Relaxed structures from a DFT study of an O vacancy near the interface of amorphous Al2O3 on amorphous InGaZnO4

They can include metastable forms and reference structures, such as a clean host or a free molecule. Learned potentials proposed many of the starting structures, and made any amorphous part.

A periodic cell (Al52Ga20In20O157Zn20), relaxed in r2SCAN:
269
Lattice="11 0 0 0 11 0 0 0 25.6374" pbc="T T T"
O 0.121 9.949 0.201
O 7.455 9.325 0.307
In 2.692 4.135 0.536
Zn 6.88 0.17 0.576
Zn 3.513 0.639 0.646
Ga 8.003 3.66 0.579
In 10.821 6.081 1.091
O 1.125 7.804 1.137
In 9.323 9.027 1.123
O 6.157 3.12 1.198
O 8.851 5.266 1.158
In 3.168 7.685 1.151
O 3.855 5.699 1.355
Ga 5.608 6.514 1.515
O 3.112 2.311 1.618
Zn 0.021 2.893 1.592
O 3.255 9.854 1.589
O 9.122 2.621 1.688
O 0.437 0.923 1.756
Zn 1.365 9.96 1.778
O 0.941 4.503 2.162
O 5.816 0.219 2.304
Ga 5.933 2.026 2.579
O 9.676 7.474 2.605
O 8.842 10.513 2.6
O 4.545 7.745 2.917
Zn 8.497 5.803 3.03
O 6.443 5.817 3.068
Ga 10.396 0.31 3.16
Ga 2.947 2.053 3.419
In 4.401 9.929 3.405
O 0.46 9.741 3.525
Zn 8.918 2.838 3.587
O 1.285 6.771 3.668
O 7.236 1.986 3.888
O 4.716 2.667 3.862
Ga 1.446 4.909 3.924
Ga 10.894 7.953 3.942
Zn 5.145 4.658 3.999
O 2.995 0.371 4.101
Zn 3.131 7.096 4.239
O 1.731 3.029 4.339
O 9.368 4.54 4.303
In 7.542 10.895 4.321
O 3.335 5.17 4.506
O 6.085 9.456 4.547
O 10.161 1.456 4.574
In 6.183 7.421 4.56
Zn 1.735 10.151 4.989
O 3.15 8.825 5.051
O 8.041 6.922 5.235
Ga 5.799 2.381 5.524
Zn 0.171 2.941 5.619
O 6.278 4.186 5.567
O 10.786 8.075 5.747
O 8.9 10.098 5.711
O 0.923 4.906 5.822
O 6.717 0.913 6.076
In 8.392 4.971 6.062
O 5.051 6.789 6.189
In 2.85 4.013 6.308
O 4.177 2.292 6.543
Zn 0.407 6.504 6.729
O 0.984 10.721 6.709
In 9.907 0.555 6.757
In 8.859 8.238 6.754
In 3.921 8.311 6.966
Zn 2.775 0.904 7.068
O 1.52 2.53 7.142
O 9.743 2.679 7.058
O 4.216 10.386 7.343
Zn 5.69 5.358 7.423
O 9.576 6.222 7.469
O 1.864 7.652 7.595
O 7.087 8.788 7.844
In 6.449 10.811 7.778
O 7.467 4.469 7.87
Ga 0.901 9.249 7.853
O 4.005 4.481 7.993
O 8.486 0.424 8.375
In 8.078 2.569 8.55
Ga 4.396 2.706 8.523
O 10.199 8.922 8.488
O 6.062 1.9 8.652
In 0.274 3.086 8.758
O 3.327 1.174 9.086
Zn 8.623 5.526 9.079
O 4.23 8.321 9.092
Ga 3.898 10.215 9.24
O 10.954 1.069 9.317
O 5.925 6.096 9.308
O 1.979 9.746 9.34
Zn 2.281 7.592 9.595
O 9.491 3.822 9.671
In 6.329 8.132 9.678
O 5.685 10.422 9.895
Zn 1.636 0.539 10.008
O 1.682 3.919 10.014
Ga 10.014 7.939 10.082
O 8.346 7.086 10.234
In 9.401 0.202 10.382
O 4.523 3.404 10.383
Ga 4.7 5.268 10.367
O 0.506 6.95 10.393
Zn 6.017 1.377 10.57
O 7.95 1.712 10.656
O 3.198 6.376 10.778
Ga 2.86 3.009 11.184
O 9.756 9.37 11.271
O 2.144 1.389 11.627
In 1.202 5.34 11.616
In 9.166 3.017 11.714
O 3.399 9.338 11.803
O 5.421 5.909 12.047
Zn 7.505 6.351 11.976
Ga 4.222 7.493 11.976
O 5.911 8.449 11.973
O 5.171 1.219 12.263
O 10.983 3.654 12.289
Zn 5.036 10.312 12.312
O 10.086 0.998 12.434
O 8.105 4.626 12.439
O 2.805 4.195 12.567
Ga 0.878 1.241 12.929
Ga 9.792 8.94 13.076
O 8.297 7.777 13.235
Ga 2.277 9.111 13.279
Zn 4.341 4.86 13.432
O 0.527 8.277 13.403
O 3.228 7.349 13.491
O 0.534 5.62 13.633
Ga 5.939 2.004 13.692
O 7.805 2.18 13.742
Ga 6.679 8.447 13.794
O 1.488 10.745 13.834
O 5.868 3.808 14.013
Al 0.038 3.993 14.088
Al 7.717 4.081 14.07
O 6.243 10.202 14.062
O 0.769 2.369 14.338
Al 0.611 6.993 14.64
O 9.488 9.988 14.551
In 9.304 1.096 14.779
O 9.391 3.813 14.848
O 7.423 5.6 15.037
O 3.07 9.238 15.079
O 5.694 7.614 15.221
O 4.095 5.69 15.323
Al 3.607 7.511 15.307
O 5.314 1.45 15.382
O 10.171 7.264 15.605
Al 1.891 10.445 15.583
O 1.943 6.77 15.725
Al 6.167 10.925 15.675
O 3.027 3.377 15.771
Al 5.788 5.707 15.83
O 0.647 4.247 15.989
Al 2.422 5.036 16.045
Al 8.611 6.505 16.042
Al 9.783 9.009 16.041
Al 1.351 2.496 16.06
O 7.816 0.304 16.217
O 2.201 0.983 16.281
O 8.137 8.27 16.314
O 0.426 9.688 16.339
Al 4.559 2.762 16.39
O 10.472 1.871 16.495
Al 9.755 3.572 16.673
O 5.699 4.112 16.772
O 5.49 9.751 16.791
Al 6.476 8.225 16.929
O 8.025 2.817 17.227
O 8.895 5.154 17.183
O 3.918 7.657 17.275
O 6.623 6.398 17.362
Al 7.239 4.336 17.62
O 2.688 10.162 17.697
Al 7.862 1.158 17.768
O 2.474 5.198 17.817
Al 4.141 9.303 17.835
O 4.237 1.935 17.902
O 1.495 2.58 18.028
Al 2.584 1.043 18.122
Al 0.941 9.586 18.051
Al 2.68 6.864 18.31
O 10.281 3.516 18.489
O 1.318 7.942 18.516
O 10.134 9.095 18.523
O 6.438 0.55 18.624
Al 10.842 1.79 18.643
Al 1.143 4.294 18.657
O 6.721 8.507 18.701
O 0.826 0.203 18.813
O 9.276 0.821 18.761
O 0.097 5.731 18.917
Al 7.169 6.79 19.147
Al 9.428 5.034 19.241
O 7.436 4.737 19.33
O 8.91 6.824 19.33
Al 10.66 7.435 19.264
Al 5.059 1.532 19.447
O 4.506 9.336 19.62
Al 9.426 10.294 19.639
Al 6.334 9.972 19.77
O 3.268 0.899 19.871
O 3.39 6.742 19.928
O 1.923 4.218 20.321
O 5.874 6.382 20.301
O 0.435 1.924 20.436
O 5.879 2.823 20.448
O 7.939 10.173 20.5
Al 0.954 0.191 20.699
Al 4.782 7.76 20.725
O 5.497 0.351 20.837
Al 6.102 4.632 20.78
O 2.057 9.732 20.854
Al 3.727 10.5 20.925
O 9.745 4.666 20.964
O 0.067 7.478 20.986
O 10.414 10.363 21.049
Al 2.911 5.494 21.079
O 6.144 8.752 21.44
Al 1.317 2.992 21.467
Al 6.515 1.629 21.82
O 4.344 4.66 21.755
Al 0.022 5.771 21.828
Al 1.611 8.161 21.776
O 3.597 8.128 22.06
Al 7.52 9.599 22.122
O 8.159 2.307 22.209
O 7.133 4.911 22.245
O 1.778 6.303 22.154
Al 8.782 4.165 22.383
O 0.979 0.455 22.504
O 2.693 2.42 22.504
O 0.559 4.039 22.623
Al 10.541 10.245 22.834
O 3.82 10.876 22.753
O 6.865 0.04 22.973
Al 4.106 3.366 22.96
O 8.985 9.059 22.966
O 5.535 2.354 23.116
O 9.767 5.956 23.083
Al 2.436 0.822 23.303
O 0.676 8.861 23.257
Al 9.203 7.451 23.744
Al 4.059 7.905 23.72
Al 8.728 1.784 23.842
Al 6.559 5.643 23.783
Al 5.282 10.807 23.769
O 9.366 3.498 24.028
O 5.095 6.553 24.039
O 9.97 0.524 24.098
O 7.552 7.075 24.237
Al 0.092 3.909 24.288
O 5.256 9.118 24.366
O 4.073 3.512 24.725
O 6.803 4.28 24.836
O 2.671 8.069 24.777
O 2.084 0.502 24.965
Al 5.792 2.689 24.996
Al 0.87 8.437 25.002
O 5.149 0.833 25.22
O 7.553 1.783 25.166
O 0.987 5.125 25.217
O 10.151 7.654 25.229
Al 6.434 8.056 25.209
O 0.493 2.543 25.323
Al 0.351 0.75 25.433

A periodic cell (Al52Ga20In20O157Zn20, charge +2), relaxed in r2SCAN:
269
Lattice="11 0 0 0 11 0 0 0 25.6374" pbc="T T T"
Ga 8.41 3.683 0.241
O 0.179 9.938 0.212
O 7.355 9.104 0.423
In 2.57 3.945 0.467
Zn 3.518 0.528 0.722
Zn 6.448 10.719 0.779
O 8.993 5.276 1.051
O 3.916 5.505 1.11
In 10.937 6.094 1.099
O 1.278 7.74 1.115
In 9.351 8.995 1.11
O 5.791 3.103 1.224
Ga 5.668 4.978 1.196
In 3.353 7.544 1.174
O 3.06 2.23 1.631
O 9.147 2.612 1.572
O 3.282 9.752 1.612
O 0.43 0.914 1.735
Zn 0.044 2.857 1.667
Zn 1.4 9.806 1.809
O 0.987 4.468 2.13
O 5.447 0.246 2.275
O 9.686 7.433 2.547
Ga 5.81 1.985 2.631
O 8.805 10.453 2.557
O 6.404 5.556 2.816
Zn 8.498 5.736 2.929
O 4.433 7.679 2.998
Ga 10.37 0.267 3.104
Ga 2.871 1.997 3.441
Zn 8.861 2.785 3.482
O 0.412 9.684 3.496
In 4.292 9.857 3.525
O 1.216 6.702 3.655
O 7.214 1.866 3.765
O 4.633 2.634 3.916
Ga 1.369 4.844 3.946
Ga 10.837 7.895 3.937
O 2.887 0.322 4.137
Zn 5.079 4.664 4.099
O 9.317 4.48 4.22
O 1.623 2.968 4.318
Zn 3.033 7.052 4.322
In 6.139 7.359 4.325
O 6.151 9.418 4.38
In 7.622 10.877 4.42
O 10.058 1.429 4.463
O 3.255 5.116 4.525
Zn 1.623 10.092 5.017
O 7.985 6.867 5.054
O 3.078 8.794 5.113
O 6.262 4.108 5.53
Ga 5.694 2.332 5.574
Zn 0.083 2.779 5.607
O 10.738 8.032 5.73
O 0.832 4.839 5.83
O 8.93 10.105 5.825
In 8.338 4.938 5.978
O 6.645 0.875 6.06
O 5.072 6.75 6.064
In 2.746 3.968 6.344
O 4.093 2.25 6.563
Zn 0.354 6.461 6.721
In 8.785 8.182 6.706
O 0.986 10.65 6.761
In 3.976 8.247 6.973
In 9.941 0.426 7.063
Zn 2.739 0.831 7.09
O 1.449 2.459 7.141
O 9.694 2.558 7.082
Zn 5.657 5.349 7.395
O 9.482 6.207 7.388
O 4.207 10.33 7.365
O 1.863 7.562 7.581
O 7.438 4.443 7.807
O 7.016 8.739 7.792
In 6.394 10.785 7.798
Ga 0.913 9.149 7.869
O 3.976 4.463 7.959
O 8.375 0.366 8.491
Ga 4.343 2.684 8.526
O 10.183 8.883 8.457
O 6.016 1.883 8.634
In 8.028 2.559 8.553
In 0.228 3.061 8.76
Zn 8.558 5.526 9.032
O 3.29 1.133 9.083
O 4.226 8.262 9.092
O 10.874 0.994 9.254
O 5.919 6.059 9.282
Ga 3.869 10.155 9.278
O 1.962 9.687 9.356
O 9.456 3.832 9.65
Zn 2.273 7.515 9.581
In 6.332 8.102 9.67
O 5.656 10.396 9.918
Zn 1.581 0.5 9.967
O 1.65 3.902 9.995
Ga 10 7.944 10.084
O 8.328 7.084 10.214
O 4.495 3.385 10.366
Ga 4.703 5.248 10.372
O 0.482 6.926 10.376
In 9.329 0.22 10.474
Zn 5.974 1.391 10.563
O 7.902 1.77 10.681
O 3.194 6.345 10.792
Ga 2.832 2.996 11.169
O 9.75 9.364 11.286
O 2.084 1.383 11.57
In 1.196 5.332 11.613
In 9.144 3.067 11.713
O 3.436 9.333 11.772
O 5.424 5.89 12.037
Zn 7.513 6.379 11.985
Ga 4.239 7.479 11.972
O 5.942 8.422 11.982
O 5.171 1.219 12.274
O 10.98 3.646 12.299
Zn 5.079 10.304 12.291
O 10.066 1.008 12.426
O 8.123 4.671 12.479
O 2.8 4.17 12.564
Ga 0.862 1.258 12.907
Ga 9.818 8.946 13.1
O 8.328 7.779 13.264
Ga 2.309 9.122 13.251
Zn 4.338 4.842 13.432
O 0.559 8.288 13.393
O 3.249 7.369 13.492
O 0.559 5.622 13.637
Ga 5.96 2.016 13.684
O 7.828 2.206 13.755
Ga 6.707 8.455 13.804
O 1.511 10.761 13.788
O 5.879 3.82 14.03
Al 0.049 4.001 14.097
Al 7.731 4.097 14.098
O 6.283 10.212 14.059
O 0.736 2.347 14.352
Al 0.653 7.006 14.631
O 9.533 10.006 14.579
In 9.335 1.12 14.788
O 9.411 3.833 14.878
O 7.45 5.606 15.084
O 3.103 9.269 15.069
O 5.728 7.63 15.243
O 4.118 5.711 15.322
Al 3.631 7.537 15.305
O 5.343 1.463 15.38
Al 1.909 10.477 15.521
O 10.221 7.284 15.61
O 1.974 6.793 15.734
Al 6.204 10.945 15.666
O 3.053 3.391 15.762
Al 5.805 5.733 15.844
O 0.681 4.258 15.991
Al 2.453 5.056 16.045
Al 8.667 6.525 16.037
Al 1.384 2.508 16.058
Al 9.837 9.023 16.072
O 7.843 0.348 16.225
O 2.228 0.987 16.279
O 8.183 8.276 16.344
O 0.496 9.699 16.332
Al 4.597 2.789 16.372
O 10.508 1.895 16.542
Al 9.792 3.601 16.689
O 5.721 4.139 16.785
O 5.55 9.78 16.811
Al 6.516 8.237 16.937
O 8.946 5.198 17.22
O 8.06 2.874 17.264
O 3.959 7.692 17.286
O 6.635 6.411 17.405
Al 7.258 4.397 17.632
Al 7.899 1.206 17.767
O 2.515 5.222 17.823
Al 4.203 9.332 17.849
O 2.762 10.206 17.763
O 4.28 1.972 17.896
O 1.55 2.593 18.034
Al 1.022 9.607 18.035
Al 2.642 1.069 18.109
Al 2.741 6.885 18.322
O 10.35 3.559 18.499
O 10.189 9.116 18.483
Al 10.886 1.812 18.606
O 1.384 7.971 18.555
O 6.476 0.607 18.651
Al 1.201 4.307 18.668
O 6.739 8.529 18.725
O 0.851 0.207 18.826
O 9.312 0.864 18.762
O 0.177 5.758 19.005
Al 9.478 5.077 19.21
Al 7.223 6.825 19.162
O 8.966 6.867 19.317
Al 10.712 7.475 19.264
Al 5.092 1.582 19.44
O 7.456 4.791 19.359
Al 9.513 10.329 19.598
O 4.574 9.391 19.662
Al 6.395 10.03 19.752
O 3.344 0.948 19.882
O 3.504 6.757 19.931
O 2.013 4.217 20.335
O 0.478 1.934 20.427
O 5.994 6.457 20.422
O 8.014 10.201 20.444
O 5.913 2.901 20.458
Al 0.979 0.206 20.697
Al 4.869 7.823 20.747
Al 6.185 4.702 20.819
O 5.604 0.413 20.891
O 9.729 4.732 20.942
O 2.108 9.757 20.884
Al 3.759 10.545 20.916
O 0.078 7.538 21.004
Al 2.99 5.514 21.077
O 10.449 10.375 21.056
Al 1.351 3 21.453
O 6.223 8.844 21.514
Al 6.638 1.745 21.704
Al 0.064 5.788 21.741
O 4.424 4.703 21.83
Al 1.645 8.172 21.771
O 1.807 6.306 22.105
O 3.672 8.114 22.089
Al 7.65 9.693 22.075
O 8.242 2.443 22.172
Al 8.876 4.245 22.416
O 7.132 4.883 22.411
O 0.993 0.474 22.52
O 2.705 2.445 22.525
O 0.496 4.002 22.581
O 3.841 10.931 22.726
Al 10.605 10.278 22.85
Al 4.162 3.323 22.923
O 7.179 0.227 22.984
O 9.064 9.129 22.985
O 5.526 2.162 23.091
O 9.863 5.951 23.064
Al 2.448 0.835 23.316
O 0.73 8.853 23.275
Al 5.409 0.155 23.573
Al 9.409 7.5 23.673
Al 4.142 8.207 23.742
Al 8.584 1.636 23.753
Al 6.617 5.784 23.85
O 9.969 0.563 24.132
O 9.358 3.587 24.143
O 7.724 7.151 24.073
O 5.43 9.424 24.156
Al 0.137 3.94 24.271
O 5.314 6.951 24.361
O 4.157 3.492 24.684
O 2.812 8.208 24.835
Al 6.577 8.254 24.76
O 2.127 0.51 24.978
Al 0.981 8.459 25.03
O 7.49 2.133 25.059
Al 5.731 2.578 25.085
O 5.21 0.808 25.247
O 6.683 4.7 25.24
O 1.053 5.156 25.158
O 10.237 7.676 25.225
O 0.602 2.59 25.325
Al 0.392 0.764 25.473

A periodic cell (Al52Ga20In20O157Zn20), relaxed in r2SCAN:
269
Lattice="11 0 0 0 11 0 0 0 25.6374" pbc="T T T"
Ga 8.393 3.981 0.288
O 7.558 9.361 0.305
O 0.315 9.879 0.303
Zn 6.959 0.122 0.718
Zn 3.548 0.434 0.699
O 1.36 7.558 0.895
O 8.896 5.567 1.044
O 5.592 2.939 1.087
In 3.613 3.711 1.079
In 9.432 9.069 1.112
In 10.918 6.125 1.233
O 3.842 5.715 1.281
Zn 0.166 2.911 1.54
O 9.166 2.894 1.541
Ga 5.385 6.831 1.614
O 0.342 1.003 1.714
O 2.988 1.977 1.847
Zn 1.636 9.223 1.815
O 3.285 10.042 1.931
O 0.968 4.502 2.181
O 5.955 0.175 2.443
Ga 5.947 2.006 2.592
O 9.666 7.547 2.618
O 8.885 10.557 2.556
O 6.415 5.856 2.983
Zn 8.422 5.854 2.957
Ga 10.499 0.259 3.121
O 4.664 7.768 3.105
Zn 9.025 2.888 3.465
O 0.514 9.67 3.467
O 1.161 6.762 3.614
In 4.397 9.912 3.629
Ga 2.978 1.923 3.675
O 7.323 2.079 3.782
O 4.744 2.687 3.866
Ga 1.42 4.904 3.938
Zn 3.036 7.125 3.934
Zn 5.173 4.765 4.048
Ga 10.801 7.958 4.012
O 9.368 4.615 4.212
In 7.553 10.931 4.248
O 1.756 3.039 4.384
O 10.202 1.454 4.507
O 3.326 5.208 4.463
O 3.06 0.398 4.648
In 6.205 7.452 4.616
O 6.1 9.518 4.748
Zn 1.644 10.018 5.045
O 3.071 8.72 5.061
O 8.088 6.965 5.217
Ga 5.869 2.462 5.522
O 6.347 4.247 5.526
Zn 0.236 2.895 5.643
O 8.902 10.082 5.638
O 0.935 4.931 5.837
O 10.816 8.118 5.803
O 6.829 1.012 6.035
In 8.441 4.998 6.015
In 2.877 4.092 6.334
O 5.115 6.768 6.251
O 4.26 2.386 6.53
In 9.886 0.558 6.669
O 0.927 10.719 6.723
Zn 2.903 0.894 6.826
Zn 0.428 6.519 6.77
In 8.867 8.261 6.774
In 3.893 8.249 6.949
O 9.792 2.677 7.031
O 1.601 2.541 7.143
O 4.276 10.355 7.276
Zn 5.744 5.369 7.471
O 9.587 6.236 7.462
O 1.848 7.663 7.638
In 6.472 10.816 7.691
O 7.508 4.464 7.832
O 7.122 8.807 7.856
Ga 0.892 9.277 7.891
O 4.036 4.511 8.032
O 8.515 0.427 8.327
In 8.106 2.561 8.521
Ga 4.41 2.704 8.517
O 10.194 8.933 8.529
O 6.085 1.895 8.63
In 0.311 3.07 8.742
O 3.364 1.158 9.021
Zn 8.64 5.52 9.068
O 4.238 8.324 9.069
Ga 3.929 10.235 9.161
O 2.012 9.76 9.34
O 10.979 1.091 9.375
O 5.97 6.094 9.352
O 9.512 3.813 9.649
Zn 2.298 7.634 9.631
In 6.328 8.152 9.672
O 5.702 10.416 9.863
Zn 1.694 0.571 9.973
O 1.697 3.915 10.019
Ga 10.018 7.927 10.103
O 8.36 7.07 10.239
In 9.415 0.178 10.347
O 4.537 3.396 10.385
Ga 4.703 5.264 10.364
O 0.523 6.962 10.424
Zn 6.042 1.348 10.543
O 7.975 1.689 10.633
O 3.209 6.377 10.78
Ga 2.877 3.009 11.191
O 9.749 9.367 11.282
O 2.168 1.385 11.631
In 1.211 5.335 11.616
In 9.179 3.006 11.69
O 3.39 9.317 11.824
Zn 7.497 6.328 11.958
Ga 4.22 7.483 11.991
O 5.905 8.449 11.968
O 5.419 5.903 12.062
O 5.191 1.21 12.245
O 10.983 3.657 12.289
Zn 5.023 10.308 12.289
O 8.103 4.604 12.433
O 10.084 1.002 12.467
O 2.809 4.192 12.573
Ga 0.887 1.241 12.923
Ga 9.782 8.922 13.076
O 8.289 7.756 13.237
Ga 2.269 9.105 13.292
Zn 4.342 4.857 13.436
O 0.52 8.271 13.419
O 3.22 7.336 13.507
O 0.556 5.607 13.647
Ga 5.93 1.996 13.688
O 7.794 2.172 13.752
Ga 6.67 8.437 13.782
O 1.481 10.742 13.844
O 5.861 3.799 14.021
Al 0.036 3.985 14.086
Al 7.714 4.066 14.065
O 6.235 10.191 14.058
O 0.779 2.369 14.339
O 9.469 9.973 14.545
Al 0.615 6.982 14.649
In 9.308 1.085 14.754
O 9.39 3.812 14.851
O 7.418 5.583 15.045
O 3.05 9.227 15.101
O 5.691 7.605 15.225
O 4.086 5.68 15.336
Al 3.6 7.5 15.313
O 5.303 1.441 15.384
O 10.166 7.251 15.602
Al 1.871 10.44 15.592
Al 6.166 10.919 15.665
O 3.021 3.365 15.783
Al 5.782 5.695 15.831
O 1.937 6.763 15.751
O 0.638 4.237 16.008
Al 8.608 6.491 16.039
Al 9.77 8.996 16.021
Al 1.344 2.488 16.064
Al 2.415 5.023 16.052
O 7.81 0.297 16.216
O 2.193 0.976 16.295
O 8.136 8.255 16.331
Al 4.552 2.75 16.4
O 0.399 9.687 16.354
O 10.465 1.863 16.498
Al 9.745 3.564 16.673
O 5.688 4.104 16.781
O 5.49 9.751 16.791
Al 6.468 8.216 16.929
O 8.016 2.813 17.231
O 8.882 5.149 17.196
O 3.914 7.654 17.278
O 6.61 6.39 17.372
Al 7.227 4.331 17.626
O 2.667 10.158 17.711
Al 7.852 1.154 17.762
O 2.463 5.183 17.826
Al 4.126 9.309 17.812
O 4.231 1.943 17.928
O 1.482 2.572 18.042
Al 2.573 1.041 18.137
Al 0.919 9.581 18.066
Al 2.658 6.859 18.285
O 10.264 3.506 18.496
O 1.302 7.934 18.514
O 6.426 0.564 18.638
Al 10.825 1.78 18.635
O 10.13 9.085 18.572
Al 1.116 4.288 18.651
O 6.707 8.503 18.71
O 0.807 0.199 18.827
O 9.259 0.812 18.764
O 0.072 5.723 18.907
Al 7.163 6.785 19.146
Al 9.409 5.023 19.247
O 7.412 4.721 19.345
Al 10.653 7.423 19.274
O 8.898 6.815 19.357
Al 5.047 1.535 19.48
O 4.501 9.353 19.596
Al 9.408 10.294 19.654
Al 6.319 9.996 19.755
O 3.254 0.897 19.887
O 3.366 6.736 19.91
O 1.863 4.232 20.34
O 5.866 6.38 20.301
O 0.401 1.919 20.439
O 5.873 2.816 20.533
O 7.913 10.179 20.504
Al 0.925 0.192 20.713
Al 4.779 7.769 20.651
Al 6.078 4.64 20.803
O 5.477 0.36 20.862
O 2.03 9.741 20.859
Al 3.711 10.483 20.928
O 9.703 4.664 20.978
O 0.11 7.428 20.994
Al 2.881 5.499 21.062
O 10.381 10.37 21.074
Al 1.28 2.979 21.471
O 6.113 8.751 21.453
O 4.31 4.653 21.722
Al 1.615 8.172 21.799
Al 6.477 1.666 21.906
Al 10.985 5.765 21.855
O 3.608 8.174 21.964
Al 7.482 9.613 22.12
O 1.794 6.268 22.242
O 7.062 4.91 22.318
O 8.136 2.362 22.364
Al 8.759 4.256 22.443
O 0.959 0.47 22.516
O 2.68 2.411 22.489
O 0.472 4.009 22.626
O 3.82 10.852 22.774
Al 10.516 10.238 22.853
O 6.833 0.082 22.969
Al 4.007 3.446 22.998
O 8.918 9.043 22.97
O 9.637 5.965 23.053
O 0.648 8.879 23.229
Al 2.428 0.816 23.305
O 5.452 2.442 23.264
Al 4.153 8.001 23.596
Al 6.444 5.624 23.849
Al 9.101 7.452 23.794
Al 5.283 10.771 23.788
Al 8.803 1.748 23.928
O 4.868 6.426 23.96
O 9.99 0.451 24.17
O 9.35 3.559 24.197
Al 0.174 3.865 24.323
O 7.423 7.054 24.3
O 5.343 9.082 24.337
O 2.66 7.985 24.491
O 3.565 3.998 24.622
O 6.785 4.248 24.938
O 2.173 0.481 24.974
Al 6.042 2.497 25.017
Al 0.892 8.413 24.957
O 0.821 5.271 25.111
In 2.784 6.003 25.07
O 7.616 1.683 25.231
O 10.131 7.735 25.192
O 5.187 0.753 25.252
O 0.527 2.474 25.259
Al 6.468 8.124 25.374
Al 0.46 0.686 25.542
